Relaxed structures: Mg2CrRh5B2

In Mg2CrRh5B2, one B atom in 8 was replaced by C or Ga. All runs used one cell of 40 atoms, in which the atoms and the lattice relaxed.

Mg2CrRh5B2 (P4/mbm), spin-polarized, not the ground state, relaxed in r2SCAN:
{"group": "P4/mbm", "cell": {"a": 9.388, "c": 2.901}, "sites": [["B", "4g", 0.1246, 0.3754, 0], ["Cr", "2a", 0, 0, 0], ["Mg", "4g", 0.1769, 0.6769, 0], ["Rh", "2c", 0, 0.5, 0.5], ["Rh", "8j", 0.0709, 0.2174, 0.5]]}

Mg2CrRh5B2 (P4/mbm), spin-polarized, not the ground state, relaxed in PBEsol:
{"group": "P4/mbm", "cell": {"a": 9.323, "c": 2.87}, "sites": [["B", "4g", 0.1246, 0.3754, 0], ["Cr", "2a", 0, 0, 0], ["Mg", "4g", 0.1766, 0.6766, 0], ["Rh", "2c", 0, 0.5, 0.5], ["Rh", "8j", 0.0706, 0.2149, 0.5]]}

C substituting for B in Mg2CrRh5B2 (P4/mbm), 1 in 8, spin-polarized, not the ground state, relaxed in r2SCAN:
{"group": "Amm2", "cell": {"a": 5.796, "b": 13.287, "c": 13.271}, "sites": [["B", "2a", 0, 0, 0.1261], ["B", "2b", 0.5, 0, 0.1226], ["B", "2b", 0.5, 0, 0.8749], ["B", "4d", 0, 0.1243, 0.5], ["B", "4e", 0.5, 0.1247, 0.4997], ["C", "2a", 0, 0, 0.8735], ["Cr", "4d", 0, 0.249, 0.2494], ["Cr", "4e", 0.5, 0.2497, 0.7503], ["Mg", "2a", 0, 0, 0.3228], ["Mg", "2a", 0, 0, 0.6746], ["Mg", "2b", 0.5, 0, 0.3224], ["Mg", "2b", 0.5, 0, 0.6772], ["Mg", "4d", 0, 0.1793, 0.0035], ["Mg", "4e", 0.5, 0.1767, 0.9998], ["Rh", "4c", 0.2461, 0, 0.9988], ["Rh", "4c", 0.2504, 0, 0.4991], ["Rh", "8f", 0.2457, 0.1042, 0.8243], ["Rh", "8f", 0.2497, 0.1773, 0.3945], ["Rh", "8f", 0.2506, 0.1757, 0.6064], ["Rh", "8f", 0.2508, 0.1058, 0.176]]}

C substituting for B in Mg2CrRh5B2 (P4/mbm), 1 in 8, spin-polarized, not the ground state, relaxed in PBEsol:
{"group": "Amm2", "cell": {"a": 5.732, "b": 13.201, "c": 13.187}, "sites": [["B", "2a", 0, 0, 0.1263], ["B", "2b", 0.5, 0, 0.1229], ["B", "2b", 0.5, 0, 0.8751], ["B", "4d", 0, 0.1243, 0.5001], ["B", "4e", 0.5, 0.1246, 0.4999], ["C", "2a", 0, 0, 0.8742], ["Cr", "4d", 0, 0.249, 0.2497], ["Cr", "4e", 0.5, 0.2496, 0.7504], ["Mg", "2a", 0, 0, 0.3229], ["Mg", "2a", 0, 0, 0.6746], ["Mg", "2b", 0.5, 0, 0.3226], ["Mg", "2b", 0.5, 0, 0.6767], ["Mg", "4d", 0, 0.1788, 0.0029], ["Mg", "4e", 0.5, 0.1766, 0.9999], ["Rh", "4c", 0.2458, 0, 0.9987], ["Rh", "4c", 0.2503, 0, 0.4991], ["Rh", "8f", 0.2457, 0.1052, 0.8232], ["Rh", "8f", 0.2499, 0.1784, 0.3931], ["Rh", "8f", 0.2506, 0.1769, 0.6077], ["Rh", "8f", 0.2508, 0.1072, 0.1769]]}

Ga substituting for B in Mg2CrRh5B2 (P4/mbm), 1 in 8, spin-polarized, not the ground state, relaxed in r2SCAN:
{"group": "Amm2", "cell": {"a": 5.905, "b": 13.352, "c": 13.299}, "sites": [["B", "2a", 0, 0, 0.122], ["B", "2b", 0.5, 0, 0.1309], ["B", "2b", 0.5, 0, 0.875], ["B", "4d", 0, 0.125, 0.4989], ["B", "4e", 0.5, 0.1244, 0.4998], ["Cr", "4d", 0, 0.25, 0.2498], ["Cr", "4e", 0.5, 0.2435, 0.2458], ["Ga", "2a", 0, 0, 0.8726], ["Mg", "2a", 0, 0, 0.3252], ["Mg", "2a", 0, 0, 0.6714], ["Mg", "2b", 0.5, 0, 0.3248], ["Mg", "2b", 0.5, 0, 0.6742], ["Mg", "4d", 0, 0.1774, 0.0013], ["Mg", "4e", 0.5, 0.1799, 0.0035], ["Rh", "4c", 0.2505, 0, 0.5], ["Rh", "4c", 0.2686, 0, 0.0053], ["Rh", "8f", 0.2459, 0.1044, 0.1792], ["Rh", "8f", 0.2493, 0.1762, 0.6053], ["Rh", "8f", 0.2503, 0.1757, 0.3944], ["Rh", "8f", 0.2734, 0.1151, 0.8198]]}

Ga substituting for B in Mg2CrRh5B2 (P4/mbm), 1 in 8, spin-polarized, not the ground state, relaxed in PBEsol:
{"group": "Amm2", "cell": {"a": 5.825, "b": 13.288, "c": 13.221}, "sites": [["B", "2a", 0, 0, 0.1221], ["B", "2b", 0.5, 0, 0.1303], ["B", "2b", 0.5, 0, 0.8744], ["B", "4d", 0, 0.1246, 0.4997], ["B", "4e", 0.5, 0.1242, 0.5002], ["Cr", "4d", 0, 0.2483, 0.2494], ["Cr", "4e", 0.5, 0.2438, 0.2469], ["Ga", "2a", 0, 0, 0.8716], ["Mg", "2a", 0, 0, 0.3251], ["Mg", "2a", 0, 0, 0.6714], ["Mg", "2b", 0.5, 0, 0.3251], ["Mg", "2b", 0.5, 0, 0.6748], ["Mg", "4d", 0, 0.1771, 0.0011], ["Mg", "4e", 0.5, 0.1793, 0.0027], ["Rh", "4c", 0.2505, 0, 0.5004], ["Rh", "4c", 0.2672, 0, 0.0053], ["Rh", "8f", 0.2471, 0.1057, 0.1799], ["Rh", "8f", 0.2496, 0.1776, 0.6067], ["Rh", "8f", 0.2499, 0.1762, 0.3933], ["Rh", "8f", 0.2718, 0.1171, 0.8186]]}
